Relaxed structures from a DFT study of a regular Si-O bond near the interface of amorphous SiO2 on amorphous InGaZnO4 (model 2)

They can include metastable forms and reference structures, such as a clean host or a free molecule. Learned potentials proposed many of the starting structures, and made any amorphous part.

A reaction's end (ClGa20HIn20O150Si35Zn20), relaxed in r2SCAN:
247
Lattice="11 0 0 0 11 0 0 0 26.7144" pbc="T T T"
O 6.989 1.435 0.138
In 8.389 5.772 0.081
In 0 9.029 0.087
Zn 9.027 1.153 0.232
O 3.534 9.045 0.176
O 7.256 3.935 0.517
Zn 10.72 3.519 0.614
O 6.702 6.895 0.744
O 6.801 9.479 0.913
Zn 5.911 0.177 1.011
O 9.745 10.544 0.994
Ga 2.55 10.519 1.117
Zn 2.662 7.556 1.25
O 9.736 7.811 1.311
Zn 2.352 2.548 1.719
O 3.954 6.227 1.679
O 4.232 0.053 1.8
O 9.534 2.405 1.781
O 1.438 9.177 1.816
O 1.014 4.07 2.012
O 9.069 5.321 2.084
O 1.624 0.849 2.158
In 8.488 9.224 2.276
Zn 10.56 0.724 2.447
Zn 10.698 6.546 2.36
In 7.886 3.427 2.578
In 5.711 6.65 2.59
O 3.542 3.324 2.942
O 1.483 6.828 2.934
In 2.832 5.234 3.181
O 6.593 1.983 3.341
O 7.46 7.63 3.453
Ga 4.558 10.252 3.464
O 8.929 10.816 3.539
O 6.742 5.054 3.632
Ga 1.617 8.583 3.638
O 3.525 8.746 3.696
O 6.359 10.179 3.748
In 0.05 3.605 3.791
Ga 8.479 5.974 3.829
Zn 4.809 2.385 4.005
O 0.149 1.633 4.241
Zn 1.909 0.829 4.267
Ga 7.348 0.661 4.429
O 9.133 4.062 4.392
O 4.43 6.25 4.403
O 10.057 6.726 4.416
O 3.852 0.62 4.484
O 0.905 10.011 4.611
Zn 10.076 0.091 5.146
O 1.534 4.635 5.062
Zn 6.874 8.671 5.109
Ga 5.716 5.131 5.321
Ga 3.707 7.708 5.442
O 1.781 7.772 5.532
O 8.622 1.34 5.641
O 4.553 3.634 5.579
O 5.02 9.004 5.952
Ga 2.754 3.611 6.122
In 0.235 6.327 6.108
O 6.64 6.72 6.111
O 8.295 9.564 6.093
O 6.169 0.953 6.212
O 2.345 1.794 6.263
In 9.019 3.24 6.402
O 7.026 4.213 6.395
In 4.293 0.066 6.498
Ga 1.074 9.475 6.454
O 10.97 10.964 6.926
O 3.968 6.655 7.005
O 9.535 5.3 7.109
Zn 6.137 2.673 7.247
O 2.679 9.876 7.242
Zn 7.853 0.378 7.281
Ga 7.72 5.782 7.313
Ga 0.878 1.478 7.401
O 10.874 3.012 7.399
O 10.852 8.309 7.422
Zn 5.556 7.73 7.475
Ga 9.034 8.825 7.568
O 2.79 4.11 7.881
O 8.028 2.26 8.117
O 1.046 6.081 8.155
Ga 2.952 5.953 8.341
O 8.184 7.391 8.349
O 4.409 0.603 8.561
Zn 10.973 4.5 8.645
O 8.364 10.113 8.778
Zn 3.324 2.506 8.857
O 5.377 3.049 8.975
O 5.408 8.714 9.039
O 1.656 1.433 9.073
O 7.182 5.223 9.056
In 3.533 9.692 9.147
Ga 0.649 7.806 9.202
O 2.559 7.727 9.496
Ga 8.582 2.685 9.798
O 4.162 5.749 9.777
Ga 8.704 6.158 9.804
Ga 5.636 4.626 9.895
O 0.498 9.568 10.004
Zn 9.826 10.562 10.01
O 9.485 4.368 10.135
O 9.945 1.497 10.158
O 10.319 7.056 10.214
In 7.034 8.926 10.275
In 5.256 1.316 10.398
Ga 0.677 1.985 10.502
O 3.682 2.63 10.841
O 1.031 3.795 10.846
O 3.509 10.599 11.026
O 7.324 2.135 11.071
Ga 3.715 7.054 11.101
O 7.881 7.109 11.17
O 6.099 10.605 11.274
O 8.732 9.724 11.517
Ga 2.73 3.893 11.666
O 5.875 4.729 11.723
In 1.583 10.111 11.697
O 5.316 7.848 11.841
Zn 10.571 4.676 11.896
O 0.91 1.09 12.079
O 2.992 5.664 12.223
In 9.653 7.933 12.239
O 2.726 8.261 12.196
In 7.627 0.376 12.422
Zn 6.887 3.366 12.628
In 4.426 9.636 12.718
O 10.782 6.297 12.828
In 6.683 6.397 12.752
Zn 1.477 7.053 13.094
O 0.336 9.024 13.26
O 2.564 3.405 13.446
O 8.056 4.733 13.432
O 6.201 1.819 13.49
O 10.356 3.548 13.671
O 2.483 10.441 13.746
O 9.024 0.83 13.774
O 8.171 7.562 13.841
In 0.902 2.11 13.863
O 5.746 10.418 14.118
In 3.447 5.058 14.27
O 5.263 6.198 14.379
Si 1.162 9.841 14.433
Si 9.115 4.173 14.55
Si 5.718 0.914 14.752
O 0.161 0.038 14.899
O 2.208 6.589 14.972
Si 9.531 0.046 15.063
O 8.835 9.614 15.23
O 4.259 1.349 15.287
Si 8.138 8.173 15.338
O 8.261 3.08 15.391
O 4.059 8.242 15.627
O 1.732 2.097 15.673
O 9.6 5.211 15.706
Si 5.289 7.187 15.694
O 1.453 8.954 15.744
O 6.584 8.099 15.803
O 6.715 1.091 16.036
Si 2.537 7.8 16.016
Si 3.232 2.251 16.111
O 3.946 3.836 16.087
O 9.301 0.881 16.425
Si 8.053 1.9 16.464
O 8.886 7.451 16.566
Cl 1.191 4.734 16.795
O 5.057 6.122 16.903
Si 9.227 5.972 17.095
Si 4.638 4.636 17.383
O 2.546 7.528 17.593
O 3.197 1.921 17.692
O 8.008 5.186 17.823
O 5.876 3.764 17.868
H 1.226 4.008 17.881
O 8.069 2.502 17.965
O 10.283 6.215 18.293
O 0.783 0.717 18.451
Si 7.371 3.858 18.485
O 3.645 4.758 18.632
Si 2.071 1.683 18.812
Si 2.557 7.882 19.166
O 1.427 3.109 19.292
O 9.887 9.73 19.337
O 2.972 9.412 19.474
Si 10.874 0.013 19.616
O 1.109 7.485 19.733
Si 10.809 6.538 19.78
O 2.937 1.018 20.003
O 3.634 6.997 19.962
O 7.393 3.888 20.099
Si 3.817 5.413 20.111
O 9.944 1.118 20.378
O 0.155 5.105 20.494
O 9.74 7.422 20.629
Si 2.573 10.546 20.568
Si 1.288 3.96 20.686
O 5.281 5.241 20.693
Si 9.315 8.981 20.707
O 0.976 10.487 20.694
O 2.691 4.699 21.021
O 7.718 9.049 21.035
Si 6.517 4.456 21.347
Si 9.397 0.608 21.83
O 1.016 2.837 21.805
O 7.775 0.551 21.926
O 9.835 10.003 21.913
O 3.209 10.407 22.014
O 5.886 3.26 22.231
O 7.366 5.48 22.231
Si 7.254 10.026 22.278
O 5.667 9.874 22.369
O 10.03 1.557 22.966
Si 4.41 10.611 23.051
Si 0.469 2.271 23.209
O 4.856 1.128 23.346
O 9.637 5.013 23.396
O 8.795 7.423 23.383
Si 8.264 5.887 23.514
Si 5.314 2.647 23.596
O 7.855 9.761 23.769
O 1.385 1.214 24.041
O 3.965 3.387 24.172
O 0.493 3.503 24.233
O 0.95 6.027 24.281
Si 8.876 8.669 24.416
O 3.912 9.96 24.432
Si 10.788 4.916 24.502
O 6.469 2.81 24.733
O 3.217 7.38 24.807
O 7.553 5.619 24.909
O 10.321 9.158 24.861
Si 2.066 6.394 25.396
Si 4.009 8.675 25.399
O 5.589 8.323 25.46
Si 1.22 1.27 25.67
Si 3.476 3.538 25.707
O 8.167 8.163 25.814
O 2.769 4.976 25.905
O 10.235 4.921 26.047
O 10.797 1.838 26.197
O 2.392 2.376 26.247
O 1.551 10.812 26.272
Si 6.38 2.897 26.356
O 1.307 7.153 26.603
Si 6.739 8.248 26.562
O 4.776 3.182 26.652

A reaction's end (ClGa20HIn20O150Si35Zn20), relaxed in r2SCAN:
247
Lattice="11 0 0 0 11 0 0 0 26.7144" pbc="T T T"
O 7.01 1.437 0.147
In 8.414 5.777 0.058
In 0.036 9.038 0.066
O 3.571 9.092 0.148
Zn 9.05 1.149 0.211
O 7.268 3.945 0.501
Zn 10.738 3.511 0.605
O 6.72 6.91 0.706
O 6.86 9.494 0.898
Zn 5.935 0.172 1.022
O 9.782 10.547 0.98
Ga 2.566 10.556 1.092
Zn 2.708 7.609 1.253
O 9.772 7.812 1.291
Zn 2.356 2.571 1.722
O 3.977 6.26 1.675
O 4.246 0.076 1.795
O 9.544 2.407 1.761
O 1.475 9.202 1.803
O 1.013 4.093 2.017
O 1.633 0.869 2.149
O 9.071 5.329 2.068
Zn 10.725 6.529 2.33
In 8.534 9.222 2.261
Zn 10.572 0.738 2.436
In 7.895 3.434 2.558
In 5.74 6.665 2.569
O 3.552 3.354 2.934
O 1.498 6.849 2.926
In 2.848 5.263 3.176
O 6.592 1.999 3.328
O 7.476 7.643 3.437
Ga 4.549 10.278 3.462
O 8.93 10.829 3.516
O 6.748 5.067 3.626
Ga 1.623 8.601 3.63
O 3.527 8.771 3.707
O 6.349 10.192 3.747
In 0.062 3.619 3.8
Ga 8.488 5.98 3.812
Zn 4.81 2.407 4.008
O 0.146 1.643 4.237
Zn 1.905 0.84 4.259
Ga 7.348 0.669 4.4
O 9.132 4.064 4.376
O 4.438 6.277 4.397
O 10.07 6.723 4.39
O 3.845 0.643 4.482
O 0.893 10.021 4.598
Zn 10.065 0.094 5.138
O 1.536 4.654 5.066
Zn 6.861 8.677 5.094
Ga 5.714 5.152 5.314
Ga 3.711 7.728 5.448
O 1.781 7.788 5.529
O 8.604 1.337 5.628
O 4.546 3.659 5.574
O 5.023 9.022 5.972
Ga 2.756 3.638 6.132
In 0.232 6.34 6.089
O 6.638 6.735 6.11
O 8.293 9.565 6.062
O 6.144 0.988 6.22
O 2.346 1.82 6.259
In 8.993 3.244 6.378
O 7.005 4.222 6.402
Ga 1.06 9.483 6.444
In 4.277 0.093 6.504
O 10.966 10.977 6.917
O 3.967 6.669 7.008
O 9.517 5.306 7.09
O 2.666 9.893 7.227
Zn 7.812 0.386 7.26
Zn 6.112 2.695 7.287
Ga 7.705 5.785 7.318
Ga 0.875 1.494 7.383
O 10.854 3.017 7.372
O 10.821 8.308 7.389
Zn 5.558 7.744 7.488
Ga 8.999 8.822 7.548
O 2.805 4.14 7.892
O 8.006 2.276 8.098
O 1.019 6.078 8.136
Ga 2.942 5.988 8.353
O 8.156 7.395 8.353
O 4.405 0.589 8.58
Zn 10.918 4.519 8.599
O 8.315 10.121 8.741
Zn 3.317 2.55 8.894
O 5.365 3.043 9.04
O 1.66 1.462 9.053
O 7.168 5.221 9.067
O 5.381 8.68 9.088
In 3.506 9.674 9.135
Ga 0.618 7.793 9.167
O 2.528 7.712 9.454
Ga 8.578 2.704 9.764
O 4.163 5.769 9.796
Ga 8.668 6.175 9.823
Ga 5.629 4.64 9.933
O 0.493 9.579 9.909
Zn 9.818 10.558 9.921
O 9.927 1.495 10.106
O 9.475 4.378 10.117
O 10.279 7.088 10.207
In 7.006 8.951 10.308
In 5.172 1.268 10.456
Ga 0.66 1.975 10.479
O 3.652 2.626 10.899
O 1.021 3.77 10.868
O 3.461 10.58 11.014
O 7.364 2.167 11.082
Ga 3.72 7.04 11.135
O 7.832 7.111 11.205
O 6.071 10.606 11.358
O 8.749 9.745 11.453
In 1.508 10.052 11.646
Ga 2.683 3.865 11.744
O 5.906 4.781 11.761
Zn 10.544 4.601 11.896
O 5.272 7.869 11.947
O 0.815 1.04 12.035
O 2.648 8.205 12.144
In 9.612 7.898 12.242
In 7.699 0.446 12.325
O 3.047 5.627 12.267
Zn 6.886 3.401 12.647
O 10.73 6.213 12.808
In 4.304 9.653 12.766
In 6.655 6.428 12.855
Zn 1.393 7.043 13.114
O 0.239 8.89 13.252
O 6.201 1.831 13.429
O 2.439 3.446 13.526
O 10.25 3.331 13.605
O 8.015 4.672 13.623
O 2.272 10.353 13.624
In 0.877 1.999 13.858
O 8.203 7.524 13.885
O 8.261 0.02 14.161
In 3.436 5.137 14.303
O 5.053 10.698 14.326
Si 0.973 9.832 14.408
Si 9.14 4.023 14.615
O 5.285 6.315 14.558
Si 5.5 1.167 14.739
O 10.808 10.953 14.709
O 2.121 6.637 14.995
O 4.265 2.175 15.239
Si 9.302 10.672 15.287
O 1.83 1.086 15.425
Si 8.125 7.979 15.438
O 8.406 2.889 15.516
O 3.96 8.371 15.571
O 6.576 8.449 15.622
O 9.841 5.011 15.726
Si 5.304 7.485 15.737
O 9.22 9.12 15.729
O 1.345 9.02 15.756
Si 2.459 7.88 15.992
O 6.468 1.186 16.053
Si 2.886 2.049 16.05
Cl 1.402 3.717 16.232
O 3.926 4.726 16.379
Si 7.895 1.743 16.539
O 9.031 0.587 16.59
O 8.339 6.857 16.583
H 3.027 4.591 16.761
Si 9.394 5.752 17.106
O 5.321 6.753 17.195
O 6.274 4.299 17.494
Si 4.986 5.222 17.55
O 3.152 1.91 17.62
O 2.546 7.542 17.57
O 10.564 6.434 18.012
O 7.784 2.298 18.061
O 8.718 4.752 18.176
O 0.756 0.941 18.464
Si 7.458 3.808 18.499
Si 2.083 1.848 18.833
O 4.154 4.95 18.886
Si 2.583 8.02 19.121
O 1.595 3.316 19.281
O 2.956 9.576 19.333
O 9.903 9.884 19.264
Si 10.872 0.165 19.594
Si 10.864 6.67 19.608
O 1.149 7.635 19.728
O 2.962 1.152 19.999
O 7.02 3.947 20.034
O 3.677 7.222 19.989
O 0.142 5.24 20.348
Si 3.905 5.671 20.322
O 9.929 1.232 20.388
O 9.709 7.518 20.386
Si 2.592 10.658 20.496
Si 1.307 4.142 20.644
Si 9.326 9.081 20.598
O 0.995 10.621 20.644
O 2.654 4.957 21.04
O 7.739 9.137 20.972
O 5.231 5.563 21.192
Si 6.445 4.532 21.431
Si 9.429 0.669 21.836
O 1.005 3.025 21.784
O 9.865 10.057 21.842
O 3.256 10.426 21.918
O 7.81 0.606 21.971
O 7.558 5.375 22.19
O 5.843 3.287 22.258
Si 7.293 10.066 22.259
O 5.707 9.909 22.36
O 10.1 1.612 22.957
Si 4.417 10.619 23.005
Si 0.532 2.354 23.179
O 4.831 1.136 23.345
O 8.86 7.411 23.34
O 9.76 5.019 23.401
Si 8.373 5.862 23.49
Si 5.293 2.648 23.614
O 7.91 9.746 23.73
O 1.44 1.264 23.998
O 3.956 3.396 24.199
O 0.592 3.526 24.276
O 1.03 6.054 24.298
Si 8.925 8.655 24.379
O 3.885 9.934 24.356
Si 10.88 4.938 24.532
O 6.461 2.796 24.739
O 3.304 7.361 24.833
O 10.364 9.149 24.836
O 7.629 5.599 24.87
Si 2.132 6.408 25.425
O 5.641 8.406 25.435
Si 4.049 8.702 25.377
Si 1.237 1.293 25.631
Si 3.487 3.542 25.737
O 8.207 8.153 25.778
O 2.8 4.985 25.959
O 10.295 4.949 26.064
O 10.806 1.842 26.163
O 1.571 10.835 26.239
O 2.397 2.385 26.261
Si 6.39 2.891 26.361
Si 6.785 8.271 26.536
O 1.36 7.187 26.608
O 4.789 3.171 26.673

A reaction's end (ClGa20HIn20O150Si35Zn20), relaxed in HSE06:
247
Lattice="11 0 0 0 11 0 0 0 26.7144" pbc="T T T"
In 8.335 5.683 0.041
O 6.949 1.395 0.112
In 0.002 9.039 0.093
O 3.542 9.061 0.146
Zn 9.01 1.144 0.201
O 7.229 3.885 0.512
Zn 10.699 3.516 0.618
O 6.715 6.858 0.735
Zn 5.881 0.099 0.941
O 6.816 9.433 0.914
O 9.746 10.555 0.982
Ga 2.549 10.538 1.111
Zn 2.682 7.574 1.234
O 9.786 7.864 1.364
O 9.491 2.393 1.739
Zn 2.33 2.583 1.724
O 3.979 6.258 1.703
O 4.234 0.035 1.8
O 1.464 9.187 1.809
O 0.973 4.08 2.026
O 9.047 5.326 2.046
O 1.634 0.868 2.151
Zn 10.721 6.53 2.334
In 8.51 9.236 2.275
Zn 10.553 0.754 2.425
In 7.894 3.423 2.585
In 5.738 6.654 2.593
O 1.506 6.84 2.931
O 3.513 3.355 2.96
In 2.861 5.273 3.198
O 6.598 2.019 3.38
O 7.469 7.638 3.449
Ga 4.557 10.273 3.476
O 8.922 10.821 3.533
O 6.756 5.069 3.634
Ga 1.632 8.595 3.632
O 3.529 8.769 3.719
In 0.083 3.63 3.834
Ga 8.492 5.98 3.794
O 6.352 10.194 3.766
Zn 4.798 2.408 4.011
O 0.148 1.652 4.214
Zn 1.906 0.834 4.264
Ga 7.35 0.669 4.423
O 9.146 4.053 4.365
O 4.446 6.273 4.41
O 10.077 6.689 4.395
O 3.854 0.632 4.503
O 0.913 10.017 4.607
Zn 10.083 0.112 5.135
O 1.545 4.662 5.074
Zn 6.879 8.683 5.112
Ga 5.732 5.148 5.321
Ga 3.711 7.726 5.448
O 1.781 7.79 5.531
O 8.616 1.341 5.639
O 4.556 3.67 5.577
O 5.026 9.013 5.966
Ga 2.766 3.641 6.132
In 0.243 6.357 6.098
O 6.634 6.719 6.127
O 8.299 9.565 6.104
O 6.167 0.96 6.238
O 2.333 1.837 6.254
In 9.004 3.242 6.378
O 7.038 4.218 6.395
In 4.31 0.064 6.511
Ga 1.088 9.497 6.453
O 10.994 10.989 6.908
O 3.947 6.686 7.015
O 9.537 5.311 7.073
Zn 7.857 0.38 7.28
Zn 6.152 2.683 7.263
Ga 7.728 5.786 7.313
O 2.691 9.89 7.25
Ga 0.878 1.51 7.393
O 10.851 3.024 7.365
O 10.861 8.336 7.424
Zn 5.546 7.733 7.485
Ga 9.04 8.83 7.574
O 2.801 4.138 7.887
O 8.04 2.27 8.119
O 1.032 6.097 8.142
O 8.202 7.387 8.337
Ga 2.94 5.978 8.351
O 4.401 0.608 8.573
Zn 10.91 4.536 8.582
O 8.368 10.108 8.784
Zn 3.314 2.534 8.877
O 5.381 3.064 8.986
O 1.636 1.484 9.07
O 7.175 5.247 9.055
O 5.416 8.727 9.051
Ga 0.64 7.822 9.207
In 3.543 9.689 9.153
O 2.545 7.732 9.498
Ga 8.588 2.691 9.8
O 4.16 5.769 9.783
Ga 8.69 6.181 9.811
Ga 5.633 4.647 9.896
O 0.491 9.576 10.024
Zn 9.818 10.567 10.027
O 9.482 4.383 10.117
O 9.943 1.504 10.178
O 10.302 7.082 10.212
In 7.03 8.953 10.284
In 5.265 1.332 10.384
Ga 0.673 1.985 10.525
O 3.703 2.637 10.856
O 1.034 3.772 10.919
O 3.491 10.567 11.029
O 7.33 2.143 11.072
Ga 3.704 7.046 11.124
O 7.862 7.131 11.172
O 6.095 10.63 11.263
O 8.712 9.728 11.527
Ga 2.735 3.875 11.702
O 5.896 4.747 11.719
In 1.575 10.101 11.71
Zn 10.568 4.675 11.907
O 5.295 7.849 11.865
O 0.916 1.083 12.096
O 3.002 5.648 12.241
In 9.635 7.942 12.244
O 2.706 8.247 12.202
In 7.614 0.388 12.422
Zn 6.878 3.37 12.633
In 4.403 9.629 12.717
O 10.763 6.312 12.81
In 6.674 6.405 12.758
Zn 1.458 7.053 13.117
O 0.325 9.021 13.267
O 6.205 1.812 13.494
O 2.583 3.404 13.48
O 8.046 4.718 13.465
O 10.347 3.529 13.682
O 2.471 10.422 13.75
O 8.994 0.778 13.795
O 8.158 7.554 13.845
In 0.911 2.117 13.869
O 5.705 10.421 14.107
In 3.449 5.066 14.285
O 5.262 6.195 14.389
Si 1.15 9.835 14.439
Si 9.109 4.146 14.567
Si 5.704 0.909 14.747
O 0.153 0.029 14.907
O 2.207 6.583 14.983
Si 9.524 0.012 15.08
O 4.256 1.368 15.284
Si 8.131 8.148 15.348
O 8.865 9.567 15.258
O 8.268 3.047 15.41
O 4.056 8.231 15.634
O 1.731 2.097 15.676
O 9.605 5.175 15.724
Si 5.287 7.183 15.701
O 1.449 8.944 15.744
O 6.575 8.104 15.802
O 6.702 1.063 16.029
Si 2.535 7.797 16.021
Si 3.228 2.258 16.113
O 3.937 3.844 16.097
O 9.282 0.84 16.441
Si 8.039 1.863 16.47
O 8.847 7.399 16.573
Cl 1.191 4.732 16.807
O 5.066 6.118 16.908
Si 9.228 5.937 17.107
Si 4.642 4.635 17.387
O 2.548 7.524 17.595
O 3.2 1.92 17.69
O 5.88 3.758 17.854
H 1.224 4.005 17.885
O 8.039 5.135 17.854
O 8.04 2.453 17.973
O 10.29 6.217 18.29
O 0.794 0.719 18.454
Si 7.365 3.818 18.489
O 3.662 4.761 18.64
Si 2.082 1.681 18.814
Si 2.563 7.878 19.164
O 1.443 3.105 19.299
O 9.903 9.733 19.327
O 2.978 9.406 19.462
Si 10.888 0.012 19.613
O 1.117 7.479 19.728
Si 10.818 6.536 19.774
O 2.952 1.008 19.996
O 3.637 6.998 19.964
O 7.367 3.846 20.099
Si 3.823 5.418 20.116
O 9.956 1.114 20.371
O 0.164 5.104 20.484
O 9.754 7.427 20.618
Si 2.585 10.537 20.555
Si 1.297 3.963 20.685
O 5.284 5.248 20.703
Si 9.33 8.983 20.692
O 0.99 10.485 20.686
O 2.695 4.704 21.021
O 7.736 9.05 21.018
Si 6.512 4.443 21.342
Si 9.411 0.604 21.82
O 1.02 2.849 21.807
O 7.793 0.544 21.924
O 9.847 10.002 21.898
O 3.228 10.386 21.995
O 5.875 3.261 22.234
O 7.383 5.464 22.203
Si 7.279 10.018 22.267
O 5.692 9.875 22.35
O 10.04 1.555 22.953
Si 4.429 10.598 23.027
Si 0.47 2.276 23.205
O 4.85 1.12 23.323
O 9.639 5.008 23.392
O 8.795 7.406 23.377
Si 8.263 5.873 23.492
Si 5.3 2.635 23.586
O 7.874 9.742 23.758
O 1.384 1.224 24.038
O 3.953 3.371 24.16
O 0.486 3.504 24.231
O 0.946 6.023 24.286
Si 8.883 8.646 24.413
O 3.948 9.941 24.407
Si 10.783 4.915 24.5
O 6.448 2.788 24.727
O 3.219 7.379 24.789
O 7.529 5.596 24.871
O 10.321 9.13 24.872
Si 2.071 6.397 25.386
Si 4.021 8.665 25.382
O 5.595 8.296 25.469
Si 1.213 1.284 25.664
Si 3.466 3.537 25.691
O 8.175 8.13 25.806
O 2.786 4.985 25.887
O 10.215 4.918 26.037
O 10.791 1.842 26.184
O 2.374 2.397 26.24
Si 6.349 2.857 26.347
O 1.555 10.832 26.269
O 4.755 3.166 26.639
O 1.325 7.156 26.595
Si 6.754 8.209 26.558

A reaction's end (ClGa20HIn20O150Si35Zn20), relaxed in HSE06:
247
Lattice="11 0 0 0 11 0 0 0 26.7144" pbc="T T T"
In 8.358 5.685 0.015
O 6.971 1.393 0.12
In 0.04 9.046 0.075
O 3.582 9.103 0.123
Zn 9.034 1.139 0.181
O 7.245 3.892 0.493
Zn 10.715 3.509 0.607
O 6.732 6.868 0.697
Zn 5.904 0.09 0.948
O 6.873 9.443 0.896
O 9.783 10.558 0.967
Ga 2.567 10.574 1.087
Zn 2.727 7.622 1.235
O 9.825 7.865 1.345
O 9.5 2.395 1.718
Zn 2.334 2.611 1.722
O 4.002 6.289 1.696
O 4.249 0.058 1.794
O 1.499 9.213 1.793
O 0.967 4.104 2.028
O 9.047 5.334 2.028
O 1.644 0.891 2.139
Zn 10.749 6.51 2.304
In 8.555 9.233 2.258
Zn 10.569 0.769 2.411
In 7.903 3.433 2.563
In 5.766 6.67 2.571
O 3.524 3.386 2.947
O 1.523 6.862 2.921
In 2.88 5.303 3.195
O 6.598 2.038 3.364
O 7.485 7.654 3.43
Ga 4.55 10.301 3.475
O 8.927 10.835 3.508
O 6.762 5.085 3.629
Ga 1.637 8.614 3.621
O 3.531 8.796 3.725
In 0.091 3.647 3.842
Ga 8.501 5.988 3.776
O 6.344 10.212 3.763
Zn 4.799 2.433 4.011
O 0.146 1.664 4.207
Zn 1.903 0.848 4.253
O 9.142 4.056 4.349
Ga 7.358 0.679 4.383
O 4.454 6.304 4.403
O 10.092 6.685 4.367
O 3.848 0.659 4.498
O 0.903 10.03 4.59
Zn 10.075 0.125 5.126
O 1.544 4.684 5.075
Zn 6.865 8.692 5.095
Ga 5.728 5.172 5.314
O 1.781 7.809 5.525
Ga 3.713 7.75 5.452
O 8.594 1.344 5.623
O 4.545 3.701 5.565
O 5.027 9.036 5.981
Ga 2.767 3.672 6.14
In 0.239 6.372 6.079
O 6.632 6.739 6.123
O 8.291 9.573 6.072
O 6.134 1.004 6.257
O 2.336 1.866 6.25
In 8.973 3.251 6.356
O 7.011 4.232 6.408
Ga 1.074 9.508 6.438
In 4.289 0.098 6.517
O 10.99 0.005 6.896
O 3.948 6.703 7.016
O 9.512 5.323 7.052
O 2.678 9.909 7.232
Zn 7.811 0.392 7.256
Zn 6.128 2.708 7.314
O 10.83 3.035 7.333
Ga 7.71 5.796 7.317
Ga 0.873 1.531 7.373
O 10.829 8.339 7.387
Zn 5.548 7.754 7.493
Ga 9.008 8.833 7.548
O 2.818 4.176 7.895
O 8.018 2.292 8.106
O 1.001 6.094 8.12
O 8.174 7.401 8.341
Ga 2.927 6.022 8.361
Zn 10.857 4.554 8.541
O 4.391 0.592 8.595
O 8.325 10.124 8.746
Zn 3.304 2.591 8.914
O 1.642 1.522 9.046
O 5.364 3.061 9.062
O 7.155 5.257 9.066
O 5.393 8.696 9.096
In 3.515 9.668 9.138
Ga 0.604 7.812 9.168
O 2.506 7.726 9.44
Ga 8.585 2.709 9.776
O 4.154 5.793 9.808
Ga 8.651 6.204 9.83
Ga 5.626 4.669 9.938
O 0.477 9.587 9.933
Zn 9.809 10.575 9.948
O 9.935 1.511 10.122
O 9.469 4.397 10.102
O 10.261 7.113 10.206
In 7.019 8.991 10.29
In 5.167 1.28 10.442
Ga 0.664 1.977 10.501
O 3.659 2.624 10.918
O 1.024 3.748 10.949
O 3.444 10.545 11.018
O 7.379 2.172 11.098
Ga 3.71 7.022 11.172
O 7.81 7.148 11.203
O 6.065 10.63 11.332
O 8.725 9.763 11.467
In 1.501 10.036 11.657
Ga 2.69 3.842 11.79
O 5.931 4.803 11.758
Zn 10.535 4.613 11.901
O 0.831 1.029 12.048
O 5.236 7.867 11.986
O 2.613 8.18 12.139
In 9.591 7.918 12.245
In 7.66 0.45 12.344
O 3.068 5.6 12.296
Zn 6.885 3.409 12.655
O 10.702 6.237 12.793
In 4.282 9.646 12.764
In 6.64 6.449 12.856
Zn 1.36 7.054 13.145
O 0.225 8.896 13.262
O 6.193 1.837 13.443
O 10.253 3.331 13.624
O 2.456 3.441 13.573
O 8.017 4.664 13.645
O 2.274 10.319 13.632
In 0.873 2.011 13.852
O 8.181 7.528 13.886
O 8.279 0.043 14.156
In 3.431 5.147 14.327
O 5.075 10.686 14.298
Si 0.968 9.829 14.418
Si 9.136 4.01 14.63
O 5.28 6.314 14.57
Si 5.5 1.151 14.742
O 10.806 10.942 14.726
O 2.119 6.637 15.007
O 4.259 2.134 15.254
Si 9.298 10.668 15.289
O 1.816 1.085 15.401
Si 8.117 7.971 15.442
O 8.404 2.874 15.525
O 3.96 8.361 15.593
O 6.572 8.434 15.646
O 9.843 4.987 15.744
O 9.203 9.117 15.721
Si 5.301 7.474 15.752
O 1.343 9.012 15.762
Si 2.874 2.026 16.048
Si 2.457 7.878 16.005
O 6.468 1.166 16.053
Cl 1.419 3.693 16.264
O 3.936 4.707 16.383
Si 7.891 1.727 16.541
O 9.024 0.573 16.597
O 8.352 6.848 16.577
H 3.047 4.547 16.769
Si 9.393 5.739 17.113
O 5.319 6.736 17.204
O 6.276 4.288 17.5
O 3.14 1.86 17.614
Si 4.989 5.207 17.555
O 2.539 7.533 17.577
O 10.558 6.418 18.022
O 7.778 2.286 18.061
O 8.71 4.744 18.181
O 0.759 0.913 18.473
Si 7.458 3.794 18.499
Si 2.086 1.817 18.835
O 4.157 4.935 18.888
Si 2.584 8 19.127
O 1.605 3.284 19.286
O 2.959 9.552 19.338
O 9.913 9.862 19.267
Si 10.88 0.139 19.601
Si 10.869 6.651 19.612
O 1.153 7.612 19.732
O 2.968 1.124 19.998
O 7.018 3.929 20.031
O 3.676 7.202 19.991
O 0.153 5.218 20.34
Si 3.906 5.653 20.322
O 9.935 1.207 20.386
O 9.722 7.502 20.394
Si 2.599 10.635 20.497
Si 1.314 4.121 20.64
Si 9.337 9.062 20.598
O 1.004 10.6 20.649
O 2.658 4.936 21.035
O 7.752 9.119 20.968
O 5.231 5.547 21.19
Si 6.45 4.524 21.422
Si 9.438 0.65 21.832
O 1.006 3.015 21.782
O 9.871 10.041 21.839
O 3.269 10.399 21.913
O 7.823 0.584 21.972
O 7.568 5.378 22.157
O 5.858 3.284 22.258
O 5.726 9.899 22.344
Si 7.311 10.045 22.255
O 10.104 1.598 22.948
Si 4.437 10.606 22.986
Si 0.528 2.349 23.173
O 4.834 1.128 23.311
O 8.868 7.396 23.339
O 9.754 5.011 23.392
Si 8.369 5.853 23.467
Si 5.291 2.635 23.598
O 7.919 9.722 23.728
O 1.437 1.269 23.995
O 3.954 3.379 24.18
O 0.579 3.524 24.265
O 1.021 6.047 24.298
O 3.93 9.927 24.345
Si 8.931 8.633 24.382
Si 10.87 4.934 24.524
O 6.448 2.769 24.731
O 7.602 5.576 24.828
O 3.298 7.369 24.807
O 10.362 9.131 24.852
Si 2.135 6.412 25.407
O 5.646 8.368 25.443
Si 4.062 8.691 25.362
Si 1.233 1.307 25.625
Si 3.483 3.543 25.713
O 8.216 8.113 25.774
O 2.823 4.996 25.929
O 10.271 4.943 26.047
O 10.803 1.846 26.151
O 2.382 2.41 26.248
O 1.58 10.856 26.236
Si 6.364 2.847 26.35
Si 6.799 8.226 26.532
O 1.377 7.187 26.597
O 4.772 3.155 26.654
